Relaxed crystal structures

Sc6Mg2C (Fm-3m), relaxed in r2SCAN:
{"group": "Fm-3m", "cell": {"a": 9.241}, "sites": [["Sc", "24e", 0.2436, 0, 0], ["Mg", "8c", 0.25, 0.25, 0.25], ["C", "4a", 0, 0, 0]]}

Sc10C3Sb4 (I4/mmm), relaxed in r2SCAN:
{"group": "I4/mmm", "cell": {"a": 4.488, "c": 32.809}, "sites": [["Sc", "4c", 0, 0.5, 0], ["Sc", "4e", 0, 0, 0.0689], ["Sc", "4e", 0, 0, 0.2068], ["Sc", "8g", 0, 0.5, 0.1371], ["C", "2a", 0, 0, 0], ["C", "4e", 0, 0, 0.1384], ["Sb", "4e", 0, 0, 0.298], ["Sb", "4e", 0, 0, 0.4314]]}
